Relaxed crystal structures

AgCuSe3 (C2/c), relaxed in r2SCAN:
{"group": "C2/c", "cell": {"a": 8.521, "b": 14.604, "c": 8.411, "beta": 120.08}, "sites": [["Ag", "4e", 0, -0.0064, 0.25], ["Ag", "4e", 0, 0.6455, 0.25], ["Cu", "8f", 0.1599, 0.3454, 0.3977], ["Se", "8f", 0.0345, 0.1208, 0.5081], ["Se", "8f", 0.0724, 0.275, 0.0677], ["Se", "8f", 0.1319, 0.4985, 0.9882]]}

TlCu3Ti2Se5 (Cmcm), relaxed in r2SCAN:
{"group": "Cmcm", "cell": {"a": 3.895, "b": 14.421, "c": 15.791}, "sites": [["Tl", "4c", 0, 0.4332, 0.25], ["Ti", "8f", 0, 0.6837, 0.0923], ["Cu", "8f", 0, 0.9164, 0.0348], ["Cu", "4c", 0, 0.1517, 0.25], ["Se", "8f", 0, 0.0618, 0.1171], ["Se", "8f", 0, 0.3221, 0.0696], ["Se", "4c", 0, 0.7471, 0.25]]}

Rb3TlCu2Ti3Se8 (R-3m), relaxed in r2SCAN:
{"group": "R-3m", "cell": {"a": 7.779, "c": 23.774}, "sites": [["Rb", "9d", 0.5, 0, 0.5], ["Tl", "3b", 0, 0, 0.5], ["Cu", "6c", 0, 0, 0.0537], ["Ti", "9e", 0.5, 0, 0], ["Se", "6c", 0, 0, 0.2731], ["Se", "18h", 0.4914, 0.5086, 0.2717]]}

Cu9GeV3Se12 (Cmm2), relaxed in r2SCAN:
{"group": "Cmm2", "cell": {"a": 7.937, "b": 24.082, "c": 5.686}, "sites": [["Ge", "2a", 0, 0, 0.524], ["V", "4e", 0, 0.1701, -0.0083], ["V", "2b", 0, 0.5, 0.0383], ["Cu", "4e", 0, 0.1705, 0.4998], ["Cu", "2b", 0, 0.5, 0.5132], ["Cu", "8f", 0.2547, 0.0876, 0.0088], ["Cu", "4c", 0.25, 0.25, -0.0014], ["Se", "4e", 0, 0.0912, 0.2393], ["Se", "4e", 0, 0.2487, 0.2365], ["Se", "8f", 0.2425, 0.1678, 0.757], ["Se", "4e", 0, 0.4174, 0.2631], ["Se", "4d", 0.2588, 0, 0.7817]]}

TlCu3Ti2S5 (P-6m2), relaxed in r2SCAN:
{"group": "P-6m2", "cell": {"a": 3.683, "c": 16.964}, "sites": [["Tl", "1f", "2/3", "1/3", 0.5], ["Cu", "1c", "1/3", "2/3", 0], ["Cu", "2g", 0, 0, 0.1354], ["Ti", "2h", "1/3", "2/3", 0.2769], ["S", "1a", 0, 0, 0], ["S", "2i", "2/3", "1/3", 0.1901], ["S", "2g", 0, 0, 0.3549]]}

FeCuAlGe (F-43m), relaxed in PBEsol:
{"group": "F-43m", "cell": {"a": 5.821}, "sites": [["Fe", "4a", 0, 0, 0], ["Cu", "4b", 0.5, 0.5, 0.5], ["Al", "4c", 0.25, 0.25, 0.25], ["Ge", "4d", 0.75, 0.75, 0.75]]}

Fe3Cu2ZnAl4 (Pmmm), relaxed in r2SCAN:
{"group": "Pmmm", "cell": {"a": 2.82, "b": 3.007, "c": 14.557}, "sites": [["Fe", "1a", 0, 0, 0], ["Fe", "2q", 0, 0, 0.2007], ["Cu", "2q", 0, 0, 0.3976], ["Zn", "1h", 0.5, 0.5, 0.5], ["Al", "2t", 0.5, 0.5, 0.1038], ["Al", "2t", 0.5, 0.5, 0.2948]]}

Fe2CuBe2Al (P4/mmm), relaxed in r2SCAN:
{"group": "P4/mmm", "cell": {"a": 2.579, "c": 9.631}, "sites": [["Fe", "2g", 0, 0, 0.1935], ["Cu", "1b", 0, 0, 0.5], ["Be", "2h", 0.5, 0.5, 0.3533], ["Al", "1c", 0.5, 0.5, 0]]}

Fe2CuBe2Al (P4/mmm), no spin, relaxed in r2SCAN:
{"group": "P4/mmm", "cell": {"a": 2.727, "c": 8.055}, "sites": [["Fe", "2g", 0, 0, 0.1846], ["Cu", "1b", 0, 0, 0.5], ["Be", "2h", 0.5, 0.5, 0.3242], ["Al", "1c", 0.5, 0.5, 0]]}

Co5Cu3Be8 (Pm-3m), relaxed in PBEsol:
{"group": "Pm-3m", "cell": {"a": 5.187}, "sites": [["Co", "1a", 0, 0, 0], ["Co", "1b", 0.5, 0.5, 0.5], ["Co", "3c", 0, 0.5, 0.5], ["Cu", "3d", 0.5, 0, 0], ["Be", "8g", 0.2581, 0.2581, 0.2581]]}

YCo2Cu3 (P6/mmm), relaxed in PBEsol:
{"group": "P6/mmm", "cell": {"a": 4.847, "c": 4.024}, "sites": [["Y", "1a", 0, 0, 0], ["Co", "2c", "1/3", "2/3", 0], ["Cu", "3g", 0.5, 0, 0.5]]}

LaCo2Cu3 (P6/mmm), relaxed in r2SCAN:
{"group": "P6/mmm", "cell": {"a": 5.036, "c": 4.077}, "sites": [["La", "1a", 0, 0, 0], ["Co", "2c", "1/3", "2/3", 0], ["Cu", "3g", 0.5, 0, 0.5]]}

YCo2Cu3 (Pmma), relaxed in r2SCAN:
{"group": "Pmma", "cell": {"a": 8.519, "b": 4.12, "c": 4.888}, "sites": [["Y", "2e", 0.25, 0, 0.2175], ["Co", "4i", 0.0782, 0, 0.7186], ["Cu", "2b", 0, 0.5, 0], ["Cu", "2d", 0, 0.5, 0.5], ["Cu", "2f", 0.25, 0.5, 0.7421]]}

Co3Cu5 (R-3m), relaxed in PBEsol:
{"group": "R-3m", "cell": {"a": 2.485, "c": 49.123}, "sites": [["Co", "3a", 0, 0, 0], ["Co", "6c", 0, 0, 0.3732], ["Cu", "6c", 0, 0, 0.1243], ["Cu", "6c", 0, 0, 0.2513], ["Cu", "3b", 0, 0, 0.5]]}

LaCo2Cu3 (P6/mmm), relaxed in r2SCAN:
{"group": "P6/mmm", "cell": {"a": 5.038, "c": 12.36}, "sites": [["La", "1a", 0, 0, 0], ["La", "2e", 0, 0, 0.3179], ["Co", "6i", 0.5, 0, 0.1669], ["Cu", "2c", "1/3", "2/3", 0], ["Cu", "4h", "1/3", "2/3", 0.3358], ["Cu", "3g", 0.5, 0, 0.5]]}

YCo2Cu3 (P6/mmm), relaxed in r2SCAN:
{"group": "P6/mmm", "cell": {"a": 4.9, "c": 12.278}, "sites": [["Y", "1a", 0, 0, 0], ["Y", "2e", 0, 0, 0.3138], ["Co", "6i", 0.5, 0, 0.1673], ["Cu", "2c", "1/3", "2/3", 0], ["Cu", "4h", "1/3", "2/3", 0.3354], ["Cu", "3g", 0.5, 0, 0.5]]}

YCo2Cu3 (Cmmm), relaxed in PBEsol:
{"group": "Cmmm", "cell": {"a": 4.768, "b": 8.612, "c": 3.995}, "sites": [["Y", "2a", 0, 0, 0], ["Co", "4f", 0.25, 0.25, 0.5], ["Cu", "4i", 0, 0.3267, 0], ["Cu", "2c", 0.5, 0, 0.5]]}

LaCo2Cu2Ag (Cmmm), relaxed in r2SCAN:
{"group": "Cmmm", "cell": {"a": 4.94, "b": 9.505, "c": 4.14}, "sites": [["La", "2a", 0, 0, 0], ["Co", "4f", 0.25, 0.25, 0.5], ["Cu", "4i", 0, 0.3096, 0], ["Ag", "2c", 0.5, 0, 0.5]]}

La2Co4Cu5Ag (Pmmm), relaxed in r2SCAN:
{"group": "Pmmm", "cell": {"a": 4.951, "b": 9.205, "c": 4.12}, "sites": [["La", "1a", 0, 0, 0], ["La", "1f", 0.5, 0.5, 0], ["Co", "4z", 0.2478, 0.2586, 0.5], ["Cu", "2m", 0, 0.3242, 0], ["Cu", "2o", 0.5, 0.1882, 0], ["Cu", "1g", 0, 0.5, 0.5], ["Ag", "1d", 0.5, 0, 0.5]]}

La2Co4Cu5Ag (Cmmm), relaxed in r2SCAN:
{"group": "Cmmm", "cell": {"a": 4.943, "b": 9.222, "c": 16.499}, "sites": [["La", "2a", 0, 0, 0], ["La", "4k", 0, 0, 0.2308], ["La", "2d", 0, 0, 0.5], ["Co", "4i", 0, 0.3024, 0], ["Co", "4l", 0, 0.5, 0.1209], ["Co", "8m", 0.25, 0.25, 0.1197], ["Cu", "8n", 0, 0.3172, 0.2455], ["Cu", "8m", 0.25, 0.25, 0.3721], ["Cu", "4j", 0, 0.3143, 0.5], ["Ag", "4l", 0, 0.5, 0.3714]]}

La2Co4Cu5Ag (Cmmm), relaxed in r2SCAN:
{"group": "Cmmm", "cell": {"a": 4.96, "b": 9.123, "c": 16.621}, "sites": [["La", "4k", 0, 0, 0.1293], ["La", "4k", 0, 0, 0.3608], ["Co", "4e", 0.25, 0.25, 0], ["Co", "4l", 0, 0.5, 0.2493], ["Co", "8m", 0.25, 0.25, 0.2496], ["Cu", "8n", 0, 0.3197, 0.1258], ["Cu", "8n", 0, 0.3206, 0.3744], ["Cu", "4f", 0.25, 0.25, 0.5], ["Ag", "2b", 0.5, 0, 0], ["Ag", "2c", 0.5, 0, 0.5]]}

La2Co4Cu5Ag (C2/m), relaxed in r2SCAN:
{"group": "C2/m", "cell": {"a": 9.284, "b": 5.017, "c": 16.272, "beta": 92.5}, "sites": [["La", "2a", 0, 0, 0], ["La", "4i", 0.979, 0, 0.2296], ["La", "2c", 0, 0, 0.5], ["Co", "4i", 0.3171, 0, 0.0126], ["Co", "4i", 0.493, 0, 0.1177], ["Co", "8j", 0.2267, 0.2603, 0.1169], ["Cu", "4i", 0.3008, 0, 0.242], ["Cu", "4i", 0.6634, 0, 0.246], ["Cu", "8j", 0.2407, 0.2485, 0.3712], ["Cu", "4i", 0.3139, 0, 0.5007], ["Ag", "4i", 0.4898, 0, 0.3713]]}
